Relaxed structures from a DFT study of interstitial W in SiC (P63mc)

They can include metastable forms and reference structures, such as a clean host or a free molecule. Learned potentials proposed many of the starting structures, and made any amorphous part.

A periodic cell (C92Si92W, charge -2), relaxed in r2SCAN:
185
Lattice="1.5389 7.9964 10.0772 10.7724 7.9964 0 -9.2335 10.6619 0" pbc="T T T"
Si 1.584 2.625 0.01
Si -0.005 5.315 0.001
Si 3.073 5.324 0
Si -4.627 8.004 0
Si -1.547 7.989 0.002
Si 1.529 7.984 0.006
Si 4.613 7.987 0.005
Si 7.689 7.996 0
Si -6.165 10.721 0.011
Si -0.008 10.654 0.001
Si -1.551 13.326 0.003
Si -0.006 15.989 0.006
Si 1.54 18.657 0.004
C 9.103 10.712 1.828
Si -6.078 12.485 1.799
C 3.055 15.849 1.83
C 1.376 2.755 1.883
C 3.073 5.326 1.895
C -0.024 5.355 1.889
C -4.612 7.97 1.888
C -1.553 7.999 1.889
C 1.53 7.987 1.892
C 4.613 7.991 1.891
C 7.692 7.996 1.887
C -6.162 10.477 1.884
C -0.011 10.645 1.889
C 3.06 10.649 1.885
C -3.087 10.661 1.894
C 6.119 10.653 1.882
C -1.526 13.319 1.888
C 1.527 13.29 1.882
C 4.613 13.297 1.879
C 7.676 13.329 1.883
C -4.498 13.395 1.863
C -3.071 16.004 1.886
C -0.003 15.987 1.892
C 1.546 18.659 1.906
Si -1.563 4.467 2.515
Si 1.509 4.461 2.544
Si -3.087 7.101 2.515
Si -0.018 7.115 2.519
Si 3.074 7.1 2.522
Si 6.158 7.107 2.518
Si -4.617 9.739 2.543
Si -1.553 9.772 2.522
Si 1.527 9.761 2.519
Si 4.594 9.765 2.518
Si 7.642 9.77 2.514
Si 10.57 9.903 2.478
Si -3.062 12.442 2.533
Si -0.005 12.419 2.517
Si 3.071 12.421 2.516
Si 6.146 12.425 2.513
Si -4.603 15.115 2.534
Si -1.543 15.099 2.519
Si 1.513 15.052 2.516
Si 4.627 15.064 2.51
Si 3.088 17.527 2.479
Si 0.006 17.768 2.531
W 3.243 19.639 3.323
C 1.541 4.462 4.433
C -0.013 7.105 4.413
C 3.076 7.111 4.413
C -4.602 9.763 4.431
C -1.542 9.766 4.416
C 1.531 9.765 4.411
C 4.605 9.77 4.41
C 7.679 9.78 4.407
C -3.04 12.438 4.418
C 0.007 12.425 4.413
C 3.078 12.428 4.409
C 6.154 12.431 4.407
C 9.22 12.449 4.41
C -4.593 15.135 4.418
C -1.534 15.101 4.414
C 1.538 15.078 4.412
C 4.619 15.085 4.404
C 7.686 15.103 4.412
C 3.069 17.674 4.434
C -3.072 17.779 4.411
C -0.01 17.757 4.415
C 1.453 20.472 4.432
C -6.063 12.489 4.723
Si -0.005 5.327 5.043
Si -1.548 7.993 5.038
Si 1.53 7.987 5.03
Si 4.615 7.993 5.035
Si -3.077 10.667 5.039
Si -0.005 10.652 5.038
Si 3.068 10.654 5.035
Si 6.144 10.658 5.035
Si 9.218 10.677 5.045
Si -4.575 13.349 5.048
Si -1.526 13.323 5.038
Si 1.539 13.31 5.038
Si 4.616 13.318 5.03
Si 7.685 13.331 5.036
Si -6.145 15.993 5.042
Si -3.067 16.003 5.04
Si 0.005 15.982 5.036
Si 3.084 15.967 5.046
Si 6.147 15.991 5.042
Si 1.52 18.646 5.05
Si -1.536 18.664 5.029
Si 4.673 18.695 5.114
Si 3.14 21.353 5.111
C 1.527 7.985 6.911
C -3.086 10.661 6.927
C -0.008 10.655 6.924
C 3.07 10.654 6.917
C 6.146 10.66 6.917
C -1.531 13.33 6.927
C 1.539 13.315 6.924
C 4.612 13.327 6.911
C 7.686 13.328 6.923
C 10.76 13.325 6.933
C -6.156 15.987 6.929
C -3.066 15.999 6.927
C 0.002 15.985 6.927
C 3.07 15.967 6.939
C 6.145 15.983 6.933
C 9.222 15.992 6.927
C -4.621 18.653 6.918
C -1.533 18.656 6.91
C 1.535 18.653 6.933
C -0.021 21.328 6.934
C -4.577 13.346 6.954
C 4.604 18.623 6.985
C 3.044 21.328 6.981
Si 3.064 8.873 7.547
Si -1.549 11.554 7.546
Si 4.608 11.554 7.543
Si -3.073 19.538 7.542
Si 4.625 22.196 7.549
Si -0.005 8.877 7.554
Si 1.533 11.543 7.561
Si 7.683 11.552 7.56
Si -3.064 14.226 7.573
Si 0.004 14.209 7.559
Si 3.073 14.198 7.565
Si 6.147 14.208 7.559
Si 9.224 14.215 7.559
Si -7.699 16.873 7.556
Si -4.613 16.876 7.561
Si -1.534 16.884 7.558
Si 1.539 16.872 7.558
Si 4.603 16.858 7.578
Si 7.682 16.881 7.556
Si -0.006 19.549 7.557
Si 3.069 19.54 7.563
Si 6.149 19.555 7.556
Si 1.517 22.211 7.578
C 3.04 8.862 9.415
C 1.536 11.543 9.441
C -1.561 11.556 9.431
C 4.613 11.581 9.412
C -4.62 16.884 9.442
C 10.763 16.878 9.449
C -3.049 19.529 9.41
C -1.538 22.216 9.437
C 4.614 22.19 9.438
C -3.075 14.221 9.463
C -0.003 14.211 9.453
C 3.071 14.207 9.46
C 6.152 14.213 9.455
C 9.23 14.217 9.453
C -1.539 16.879 9.454
C 1.532 16.873 9.454
C 4.609 16.862 9.469
C 7.686 16.879 9.452
C -0.002 19.543 9.454
C 3.067 19.534 9.46
C 6.147 19.539 9.452
C 1.528 22.211 9.468
C 3.07 24.869 9.452
Si -0.019 10.674 10.033
Si -3.105 21.308 10.047
Si 4.62 23.965 10.034
Si -1.547 13.328 10.073
Si 7.691 13.32 10.076
Si 4.607 18.647 10.073
Si -1.545 18.657 10.074
Si 7.682 18.656 10.07
Si 3.071 21.313 10.07
Si 6.156 21.316 10.068

A periodic cell (C92Si92W, charge -1, atomic moments summing to 0.7 μB), relaxed in r2SCAN:
185
Lattice="1.5389 7.9964 10.0772 10.7724 7.9964 0 -9.2335 10.6619 0" pbc="T T T"
Si 1.586 2.629 0.001
Si -3.087 5.331 -0.001
Si -0.007 5.317 0.001
Si 6.152 5.325 0
Si -4.628 8.002 0.001
Si -1.548 7.988 0.003
Si 1.529 7.984 0.009
Si 4.612 7.987 0.009
Si 7.687 7.995 0.002
Si -6.162 10.722 0.003
Si -0.008 10.654 0.005
Si 3.069 10.651 0.003
Si 6.143 10.659 -0.001
Si -1.551 13.325 0.005
Si 1.531 13.316 0.001
Si 4.615 13.319 -0.001
Si -0.007 15.988 0.008
C 9.106 10.71 1.84
Si -6.07 12.49 1.765
C 3.055 15.854 1.843
C 1.384 2.76 1.884
C 3.071 5.327 1.895
C -0.025 5.356 1.89
C -4.613 7.968 1.889
C -1.553 8 1.891
C 1.53 7.989 1.894
C 4.612 7.99 1.894
C 7.693 7.994 1.891
C -6.154 10.481 1.885
C -0.012 10.645 1.892
C 3.06 10.649 1.89
C -3.088 10.659 1.895
C 6.121 10.652 1.886
C -1.53 13.319 1.892
C 1.525 13.291 1.889
C 4.612 13.298 1.886
C 7.675 13.329 1.887
C -4.5 13.396 1.855
C -3.074 16.002 1.889
C -0.004 15.987 1.895
C 1.546 18.66 1.901
Si -1.565 4.471 2.518
Si 1.507 4.47 2.539
Si -3.085 7.1 2.518
Si -0.018 7.117 2.52
Si 3.073 7.101 2.523
Si 6.155 7.106 2.52
Si -4.611 9.733 2.539
Si -1.553 9.772 2.525
Si 1.526 9.762 2.523
Si 4.594 9.764 2.522
Si 7.642 9.767 2.518
Si 10.584 9.901 2.462
Si -3.067 12.44 2.532
Si -0.009 12.418 2.522
Si 3.069 12.42 2.521
Si 6.146 12.424 2.518
Si -4.607 15.114 2.532
Si -1.546 15.098 2.521
Si 1.51 15.052 2.521
Si 4.63 15.063 2.516
Si 3.092 17.539 2.466
Si 0.003 17.766 2.532
W 3.258 19.65 3.327
C 1.533 4.472 4.429
C -0.015 7.108 4.415
C 3.072 7.11 4.416
C -4.596 9.753 4.429
C -1.543 9.767 4.419
C 1.53 9.766 4.414
C 4.606 9.77 4.413
C 7.681 9.774 4.41
C -3.066 12.437 4.422
C -0.002 12.427 4.417
C 3.073 12.43 4.413
C 6.151 12.433 4.41
C 9.22 12.444 4.414
C -4.61 15.115 4.422
C -1.542 15.097 4.416
C 1.535 15.084 4.416
C 4.616 15.089 4.41
C 7.688 15.098 4.415
C -3.081 17.77 4.414
C -0.019 17.751 4.418
C 1.474 20.451 4.449
C 3.061 17.702 4.451
C -6.107 12.465 4.7
Si -0.014 5.335 5.047
Si -1.549 7.993 5.042
Si 1.527 7.989 5.033
Si 4.611 7.993 5.037
Si -3.075 10.663 5.045
Si -0.006 10.653 5.042
Si 3.067 10.655 5.037
Si 6.144 10.659 5.037
Si -1.537 13.321 5.041
Si 1.534 13.311 5.043
Si 4.612 13.318 5.034
Si 7.683 13.327 5.041
Si -6.15 15.997 5.046
Si -3.076 15.994 5.043
Si -0.004 15.975 5.041
Si 6.152 15.98 5.047
Si -1.547 18.657 5.034
Si 9.215 10.674 5.05
Si -4.597 13.337 5.069
Si 3.08 15.966 5.053
Si 1.49 18.628 5.073
Si 4.691 18.653 5.119
Si 3.111 21.39 5.116
C 1.525 7.986 6.913
C -3.085 10.659 6.932
C -0.008 10.655 6.928
C 3.069 10.655 6.919
C 6.148 10.66 6.918
C -1.539 13.327 6.93
C 1.535 13.317 6.928
C 4.61 13.328 6.914
C 7.686 13.328 6.926
C 10.759 13.326 6.936
C -6.159 15.989 6.933
C -3.075 15.994 6.929
C -0.001 15.985 6.93
C 3.071 15.972 6.94
C 6.147 15.983 6.936
C 9.223 15.991 6.931
C -4.622 18.653 6.92
C -1.536 18.652 6.914
C 1.532 18.651 6.945
C -0.016 21.324 6.934
C -4.595 13.337 6.961
C 4.612 18.624 6.985
C 3.047 21.333 6.982
Si 3.063 8.874 7.546
Si 4.608 11.555 7.543
Si -3.075 19.538 7.542
Si -0.006 8.877 7.556
Si 1.533 11.543 7.563
Si -1.548 11.551 7.552
Si 7.685 11.553 7.558
Si -3.072 14.221 7.575
Si -0.001 14.208 7.561
Si 3.071 14.2 7.566
Si 6.147 14.208 7.562
Si 9.223 14.215 7.563
Si -7.702 16.876 7.559
Si -4.617 16.877 7.565
Si -1.54 16.88 7.56
Si 1.536 16.868 7.567
Si 4.607 16.856 7.585
Si 7.685 16.879 7.561
Si -0.011 19.547 7.564
Si 3.072 19.541 7.57
Si 6.153 19.549 7.57
Si 1.515 22.215 7.583
Si 4.62 22.205 7.564
C 3.04 8.863 9.415
C 1.538 11.543 9.445
C -1.56 11.554 9.439
C 4.617 11.583 9.411
C -4.621 16.886 9.448
C -3.047 19.532 9.41
C -1.531 22.22 9.433
C 4.612 22.192 9.448
C -3.079 14.218 9.464
C -0.006 14.21 9.455
C 3.069 14.208 9.46
C 6.152 14.214 9.457
C 9.23 14.216 9.457
C -1.541 16.877 9.456
C 1.531 16.873 9.46
C 4.609 16.864 9.472
C 7.686 16.879 9.456
C 10.762 16.878 9.454
C -0.002 19.543 9.459
C 3.069 19.535 9.461
C 6.147 19.539 9.46
C 1.529 22.209 9.471
C 3.07 24.868 9.456
Si -0.018 10.672 10.037
Si -3.092 21.316 10.033
Si 4.619 23.968 10.041
Si 1.539 7.995 10.073
Si 4.612 13.323 10.076
Si -1.544 18.656 10.075

A periodic cell (C92Si92W, charge +1, atomic moments summing to 0.7 μB), relaxed in r2SCAN:
185
Lattice="1.5389 7.9964 10.0772 10.7724 7.9964 0 -9.2335 10.6619 0" pbc="T T T"
Si -0.003 5.332 0.005
Si 3.078 5.333 0.005
Si -4.614 7.995 0.002
Si -1.541 7.995 0.004
Si 1.537 7.991 0.005
Si 4.614 7.995 0.003
Si 7.69 7.998 0
Si -3.075 10.661 0.003
Si -0.002 10.657 0
Si -0.002 15.991 0
C 9.113 10.732 1.833
C -4.494 13.398 1.836
C 3.078 15.851 1.831
C 1.541 2.701 1.895
C -0.007 5.34 1.894
C 3.084 5.34 1.894
C -4.617 7.991 1.891
C -1.542 7.997 1.891
C 1.536 7.995 1.893
C 4.613 7.999 1.89
C 7.687 8.001 1.891
C -6.125 10.646 1.894
C -3.068 10.66 1.893
C 0 10.652 1.887
C 3.07 10.656 1.886
C 6.131 10.66 1.884
C -1.514 13.328 1.886
C 1.537 13.299 1.881
C 4.622 13.302 1.884
C 7.679 13.342 1.887
C -3.061 16.013 1.887
C -0.001 15.982 1.89
C 1.507 18.639 1.897
Si 10.552 9.895 2.44
Si -5.94 12.564 2.423
Si 3.073 17.516 2.437
Si -1.565 4.493 2.526
Si 1.539 4.471 2.532
Si -3.079 7.113 2.523
Si -0.003 7.116 2.525
Si 3.077 7.117 2.524
Si 6.152 7.119 2.523
Si -4.595 9.76 2.53
Si -1.532 9.769 2.523
Si 1.537 9.77 2.521
Si 4.601 9.772 2.52
Si 7.638 9.771 2.524
Si -3.019 12.433 2.524
Si 0.008 12.421 2.519
Si 3.078 12.425 2.52
Si 6.154 12.429 2.52
Si -1.537 15.102 2.523
Si 1.51 15.051 2.523
Si 4.646 15.054 2.524
Si -4.59 15.157 2.526
Si -0.025 17.754 2.53
W 3.081 19.547 3.347
C 1.537 4.47 4.417
C -0.007 7.114 4.418
C 3.076 7.114 4.418
C -4.598 9.758 4.414
C -1.536 9.772 4.415
C 1.537 9.77 4.416
C 4.608 9.774 4.415
C 7.673 9.779 4.415
C -3.056 12.441 4.412
C 0.004 12.43 4.414
C 3.077 12.43 4.415
C 6.153 12.435 4.415
C 9.218 12.453 4.415
C -4.6 15.12 4.415
C -1.538 15.101 4.415
C 1.532 15.079 4.414
C 4.62 15.08 4.414
C 7.692 15.104 4.416
C -3.083 17.776 4.417
C -0.028 17.754 4.416
C -6.064 12.492 4.482
C 3.07 17.661 4.477
C 1.442 20.482 4.474
Si -0.012 5.344 5.043
Si -1.544 7.999 5.041
Si 1.535 7.997 5.04
Si 4.612 8.001 5.04
Si -3.066 10.663 5.039
Si 0.001 10.656 5.039
Si 3.072 10.656 5.04
Si 6.14 10.663 5.042
Si -1.526 13.327 5.04
Si 1.538 13.309 5.043
Si 4.615 13.311 5.044
Si 7.683 13.334 5.042
Si -6.145 16.005 5.041
Si -3.067 16.003 5.043
Si -0.003 15.976 5.044
Si 6.155 15.978 5.043
Si -1.555 18.664 5.043
Si 9.189 10.687 5.059
Si -4.57 13.351 5.056
Si 3.076 15.938 5.062
Si 1.473 18.618 5.086
Si 4.677 18.623 5.085
Si 3.078 21.393 5.082
C 1.537 7.995 6.93
C -3.08 10.661 6.922
C -0.004 10.66 6.929
C 3.074 10.657 6.931
C 6.152 10.663 6.932
C -4.598 13.333 6.934
C -1.535 13.33 6.926
C 1.538 13.32 6.931
C 4.614 13.321 6.932
C 7.69 13.333 6.927
C 10.767 13.328 6.928
C -6.152 15.991 6.929
C -3.071 15.998 6.93
C 0.002 15.988 6.93
C 3.076 15.973 6.942
C 6.151 15.989 6.929
C 9.229 15.993 6.928
C -4.619 18.66 6.93
C -1.541 18.661 6.93
C 1.532 18.654 6.947
C 4.617 18.653 6.945
C -0.012 21.331 6.937
C 3.075 21.324 6.941
Si -1.547 11.554 7.548
Si -0.005 8.882 7.554
Si 3.075 8.883 7.56
Si 1.536 11.547 7.557
Si 4.612 11.549 7.558
Si 7.692 11.561 7.555
Si -3.067 14.222 7.564
Si 0.002 14.211 7.562
Si 3.076 14.203 7.57
Si 6.151 14.214 7.562
Si 9.229 14.219 7.559
Si -7.697 16.879 7.553
Si -4.611 16.882 7.555
Si -1.534 16.883 7.561
Si 1.539 16.867 7.569
Si 4.613 16.867 7.568
Si 7.69 16.881 7.557
Si -3.079 19.547 7.557
Si 3.075 19.542 7.559
Si -0.01 19.554 7.567
Si 6.163 19.55 7.562
Si 1.529 22.217 7.563
Si 4.629 22.206 7.551
C -1.559 11.561 9.435
C 3.074 19.54 9.45
C -1.522 22.226 9.439
C 4.619 22.19 9.435
C 3.076 8.884 9.462
C 1.534 11.55 9.455
C 4.618 11.55 9.456
C -3.078 14.22 9.454
C -0.001 14.214 9.456
C 3.076 14.209 9.461
C 6.154 14.215 9.456
C 9.236 14.22 9.454
C -4.616 16.878 9.453
C -1.539 16.882 9.456
C 1.537 16.875 9.459
C 4.613 16.875 9.457
C 7.692 16.88 9.452
C 10.769 16.883 9.453
C -3.075 19.55 9.455
C -0.002 19.548 9.457
C 6.153 19.543 9.451
C 1.542 22.213 9.453
C 3.079 24.873 9.451
Si -0.03 10.677 10.026
Si -3.05 21.341 10.029
Si 4.618 23.956 10.025
Si 1.537 7.995 10.071
Si 3.076 10.661 10.072
Si -1.544 13.333 10.075
Si 7.699 13.337 10.075
Si -4.617 18.658 10.071
Si 4.613 18.653 10.075
Si 7.685 18.656 10.072
Si 0.008 21.325 10.075
Si 3.077 21.313 10.07
Si 6.16 21.315 10.072

A periodic cell (C92Si92W, charge +3, atomic moments summing to 0.7 μB), relaxed in r2SCAN:
185
Lattice="1.5389 7.9964 10.0772 10.7724 7.9964 0 -9.2335 10.6619 0" pbc="T T T"
Si -3.086 5.331 -0.001
Si -1.546 7.989 0.004
Si 1.532 7.986 0.012
Si 4.616 7.988 0.007
Si 3.072 10.65 0.013
Si -0.008 10.65 0.01
Si 6.145 10.653 0.002
Si -1.532 13.325 0.004
Si 1.534 13.313 0.008
Si 4.619 13.314 0.007
Si -0.006 15.992 0.003
C 1.511 2.683 1.848
C -6.156 10.628 1.849
C 9.135 10.712 1.843
C -4.499 13.394 1.808
C 3.073 15.88 1.847
C -0.011 5.33 1.887
C 3.077 5.326 1.887
C -4.627 7.992 1.89
C -1.55 7.991 1.89
C 1.532 7.987 1.896
C 4.615 7.989 1.892
C 7.699 7.998 1.89
C -0.009 10.65 1.893
C 3.066 10.65 1.895
C -3.084 10.659 1.89
C 6.133 10.654 1.888
C -1.526 13.325 1.89
C 1.533 13.302 1.891
C 4.615 13.304 1.89
C 7.676 13.333 1.886
C -3.067 16.001 1.885
C 0.005 15.992 1.893
C 1.551 18.663 1.898
Si -6.007 12.525 2.001
Si 10.585 9.856 2.407
Si 3.056 17.563 2.412
Si -1.566 4.482 2.52
Si 1.532 4.478 2.522
Si -3.083 7.106 2.521
Si -0.009 7.112 2.522
Si 3.074 7.111 2.522
Si 6.154 7.109 2.52
Si -4.592 9.751 2.526
Si -1.539 9.762 2.523
Si 1.53 9.764 2.525
Si 4.6 9.765 2.523
Si 7.642 9.766 2.521
Si -3.038 12.428 2.52
Si 0 12.42 2.524
Si 3.074 12.421 2.525
Si 6.149 12.426 2.522
Si -4.602 15.142 2.517
Si -1.539 15.101 2.523
Si 1.51 15.055 2.524
Si 4.638 15.057 2.524
Si -0.021 17.756 2.538
W 3.264 19.651 3.436
C 1.526 4.468 4.413
C -0.01 7.111 4.414
C 3.072 7.106 4.414
C -4.601 9.747 4.416
C -1.543 9.77 4.415
C 1.533 9.768 4.416
C 4.611 9.768 4.415
C 7.689 9.768 4.41
C -3.088 12.432 4.41
C -0.006 12.432 4.416
C 3.072 12.432 4.416
C 6.152 12.433 4.414
C 9.226 12.439 4.41
C -4.624 15.095 4.41
C -1.546 15.095 4.414
C 1.533 15.097 4.413
C 4.615 15.093 4.413
C 7.694 15.098 4.412
C -0.03 17.749 4.423
C -3.089 17.763 4.413
C 3.042 17.738 4.457
C 1.497 20.416 4.453
C -6.135 12.448 4.636
Si -0.025 5.352 5.047
Si -1.546 7.997 5.042
Si 1.53 7.995 5.036
Si 4.609 7.995 5.034
Si -3.064 10.656 5.047
Si -0.002 10.655 5.039
Si 3.071 10.656 5.034
Si 6.143 10.661 5.036
Si 9.194 10.681 5.049
Si -1.537 13.323 5.042
Si 1.534 13.313 5.041
Si 4.611 13.311 5.04
Si 7.683 13.328 5.038
Si -6.151 16.006 5.043
Si -3.075 15.99 5.041
Si -1.564 18.653 5.044
Si -4.567 13.352 5.099
Si 3.076 15.941 5.058
Si -0.014 15.969 5.05
Si 6.161 15.96 5.051
Si 1.445 18.6 5.132
Si 4.71 18.56 5.168
Si 3.041 21.451 5.162
C 1.531 7.99 6.924
C -3.086 10.657 6.928
C -0.009 10.658 6.926
C 3.071 10.659 6.923
C 6.156 10.66 6.923
C -1.544 13.325 6.926
C 1.534 13.325 6.925
C 4.613 13.325 6.925
C 7.693 13.33 6.92
C 10.765 13.326 6.932
C -6.161 15.983 6.928
C -3.079 15.986 6.926
C -0.005 15.985 6.932
C 3.074 15.986 6.935
C 6.152 15.984 6.933
C 9.228 15.992 6.928
C -4.621 18.652 6.922
C -1.543 18.654 6.927
C 0.002 21.319 6.925
C -4.607 13.327 6.961
C 1.525 18.647 6.971
C 4.616 18.635 6.993
C 3.061 21.328 6.988
Si -0.007 8.882 7.55
Si 3.07 8.88 7.529
Si 1.529 11.551 7.54
Si 4.612 11.55 7.536
Si 7.698 11.56 7.536
Si -4.616 16.873 7.542
Si -3.081 19.542 7.538
Si -1.548 11.55 7.55
Si -3.069 14.218 7.576
Si -0.005 14.208 7.561
Si 3.073 14.202 7.561
Si 6.154 14.207 7.56
Si 9.227 14.221 7.559
Si 4.616 16.845 7.596
Si -7.701 16.88 7.553
Si -1.543 16.876 7.561
Si 1.53 16.858 7.583
Si 7.692 16.875 7.563
Si -0.019 19.547 7.578
Si 3.065 19.534 7.591
Si 6.169 19.544 7.59
Si 1.515 22.226 7.59
Si 4.627 22.212 7.578
C 3.071 8.88 9.431
C -1.562 11.555 9.439
C 1.522 11.554 9.438
C 4.619 11.551 9.436
C -4.621 16.864 9.439
C -3.076 19.546 9.438
C -1.506 22.229 9.419
C -3.082 14.214 9.462
C -0.008 14.211 9.454
C 3.073 14.209 9.454
C 6.155 14.21 9.454
C 9.237 14.219 9.453
C -1.544 16.878 9.454
C 1.534 16.87 9.466
C 4.611 16.866 9.473
C 7.69 16.876 9.456
C 10.769 16.882 9.453
C -0.006 19.546 9.464
C 3.071 19.536 9.467
C 6.149 19.538 9.467
C 1.539 22.212 9.47
C 4.615 22.189 9.454
C 3.078 24.872 9.455
Si 1.537 7.995 10.041
Si -0.032 10.674 10.024
Si 3.06 10.665 9.995
Si -4.623 18.641 9.998
Si -3.029 21.351 9.975
Si 4.613 23.956 10.032
Si 1.53 13.332 10.071
Si 4.615 13.331 10.07
Si 7.7 13.337 10.071
Si -3.076 15.985 10.076
Si 9.228 15.991 10.075
Si -1.539 18.651 10.074

A periodic cell (C48Si48W, charge +4), relaxed in HSE06:
97
Lattice="0 0 10.0772 9.2335 5.3309 0 0 10.6619 0" pbc="T T T"
C 4.737 2.735 1.795
C 1.526 7.887 1.846
C 7.593 8.039 1.846
C 0.005 0.002 1.9
Si 3.227 1.864 1.918
C 1.502 2.648 1.893
C 3.071 5.305 1.89
C 6.161 5.339 1.889
C 4.589 7.991 1.888
C 3.044 10.639 1.893
C 9.215 10.64 1.888
C 6.13 10.669 1.889
C 7.705 13.327 1.889
Si 9.035 7.162 2.402
Si 1.486 9.574 2.402
Si 7.669 4.427 2.534
Si 1.522 4.464 2.533
Si 4.624 4.467 2.516
Si 3.083 7.072 2.52
Si 6.107 7.101 2.518
Si 4.627 9.748 2.533
Si 7.665 9.796 2.52
Si 6.181 12.432 2.516
Si 9.203 12.4 2.518
W 1.831 1.057 3.503
C 4.605 4.436 4.409
C 7.668 4.427 4.418
C 1.524 4.484 4.421
C 3.081 7.108 4.409
C 6.162 7.096 4.406
C 9.223 7.081 4.406
C 4.646 9.739 4.421
C 1.511 9.777 4.407
C 7.696 9.777 4.409
C 6.144 12.431 4.409
C 9.228 12.45 4.406
C 3.126 1.805 4.602
Si 6.147 5.332 5.048
Si 1.54 7.952 5.046
Si 7.657 8.018 5.046
Si 7.691 13.319 5.048
Si 4.704 2.716 5.118
Si 3.085 5.342 5.052
Si 9.144 5.279 5.118
Si 4.63 7.958 5.053
Si 6.17 10.662 5.052
Si 9.208 10.691 5.054
Si 1.434 2.838 5.188
Si 3.175 10.484 5.188
C 3.081 5.33 6.927
C 6.157 5.337 6.923
C 1.542 7.999 6.922
C 4.617 7.986 6.929
C 7.699 7.997 6.922
C 6.157 10.664 6.927
C 9.225 10.666 6.929
C 7.701 13.324 6.923
C 1.529 2.678 6.991
C 4.636 2.676 6.97
C 9.226 5.326 6.955
C 3.084 10.646 6.991
Si 1.525 0.88 7.56
Si 3.095 3.575 7.574
Si 6.191 3.574 7.556
Si 1.538 6.208 7.551
Si 4.621 6.214 7.566
Si 7.681 6.225 7.567
Si 3.085 8.843 7.582
Si -0.001 8.869 7.567
Si 6.146 8.888 7.551
Si 9.201 8.911 7.582
Si 4.644 11.554 7.574
Si 7.692 11.555 7.566
C 1.532 0.884 9.445
C 6.205 3.582 9.427
C 1.536 6.197 9.438
C 6.136 8.893 9.438
C 3.084 3.552 9.46
C 4.616 6.214 9.458
C 7.694 6.229 9.458
C 0.009 8.879 9.458
C 3.073 8.865 9.464
C 9.214 8.89 9.464
C 4.619 11.556 9.46
C 7.69 11.552 9.458
Si 1.518 2.667 10.003
Si 4.686 2.705 9.97
Si 9.225 5.326 10.045
Si 1.532 7.958 10.035
Si 7.658 8.009 10.035
Si 3.069 10.643 10.003
Si 3.077 5.332 10.073
Si 6.158 5.341 10.074
Si 4.616 7.985 10.074
Si 6.157 10.66 10.073
Si 9.224 10.667 10.074
Si 7.704 13.324 10.074

A periodic cell (C48Si48W, charge +3, net moment 1 μB), relaxed in HSE06:
97
Lattice="0 0 10.0772 9.2335 5.3309 0 0 10.6619 0" pbc="T T T"
C 4.737 2.735 1.81
C 1.534 7.882 1.845
C 7.593 8.048 1.845
C 0.023 0.013 1.91
C 1.512 2.675 1.867
C 3.083 5.312 1.887
C 6.171 5.342 1.89
C 4.596 7.993 1.887
C 3.073 10.634 1.868
C 9.221 10.645 1.887
C 6.142 10.676 1.886
C 7.712 13.335 1.89
Si 3.231 1.866 2.02
Si 9.039 7.195 2.418
Si 1.518 9.562 2.42
Si 7.684 4.436 2.541
Si 1.533 4.466 2.526
Si 4.633 4.472 2.521
Si 3.091 7.072 2.523
Si 6.112 7.105 2.523
Si 4.634 9.756 2.526
Si 7.67 9.803 2.523
Si 6.189 12.438 2.521
Si 9.209 12.402 2.523
W 1.713 0.99 3.433
C 4.608 4.434 4.41
C 7.665 4.425 4.422
C 1.527 4.47 4.413
C 3.078 7.104 4.411
C 6.154 7.1 4.41
C 9.19 7.09 4.446
C 1.502 9.745 4.446
C 4.635 9.749 4.413
C 7.691 9.776 4.411
C 6.144 12.435 4.41
C 9.227 12.441 4.41
C 3.099 12.45 4.598
Si 3.083 5.336 5.046
Si 6.142 5.332 5.048
Si 4.62 7.971 5.048
Si 6.163 10.664 5.046
Si 9.214 10.676 5.048
Si 7.689 13.315 5.048
Si 4.664 2.692 5.096
Si 9.14 5.277 5.125
Si 1.538 7.957 5.054
Si 7.66 8.014 5.053
Si 1.503 2.792 5.152
Si 3.17 10.567 5.152
C 3.08 5.328 6.924
C 6.155 5.336 6.926
C 1.538 7.99 6.931
C 4.613 7.988 6.926
C 7.689 7.998 6.931
C 6.154 10.664 6.924
C 9.225 10.662 6.926
C 7.699 13.324 6.926
C 1.526 2.676 6.98
C 4.631 2.673 6.96
C 9.224 5.325 6.964
C 3.082 10.644 6.98
Si 1.53 0.883 7.56
Si 3.091 3.568 7.568
Si 6.181 3.568 7.553
Si 1.537 6.204 7.551
Si 4.618 6.215 7.562
Si 7.681 6.225 7.571
Si 3.081 8.851 7.573
Si 6.142 8.89 7.551
Si 9.206 8.903 7.572
Si 4.636 11.553 7.568
Si 7.692 11.552 7.562
Si 9.232 14.199 7.571
C 1.538 0.887 9.447
C 6.198 3.578 9.431
C 1.538 6.196 9.439
C 6.136 8.895 9.439
C 3.085 3.554 9.454
C 4.619 6.216 9.456
C 7.697 6.228 9.464
C 0.009 8.882 9.464
C 3.075 8.866 9.456
C 9.216 8.89 9.456
C 4.621 11.556 9.454
C 7.693 11.553 9.456
Si 1.522 2.67 10.014
Si 4.673 2.697 9.983
Si 1.537 7.96 10.033
Si 7.662 8.013 10.033
Si 3.074 10.645 10.014
Si 0.003 0.001 10.054
Si 3.081 5.331 10.071
Si 6.16 5.34 10.076
Si 4.615 7.988 10.073
Si 6.157 10.664 10.071
Si 9.226 10.664 10.073
Si 7.705 13.326 10.076
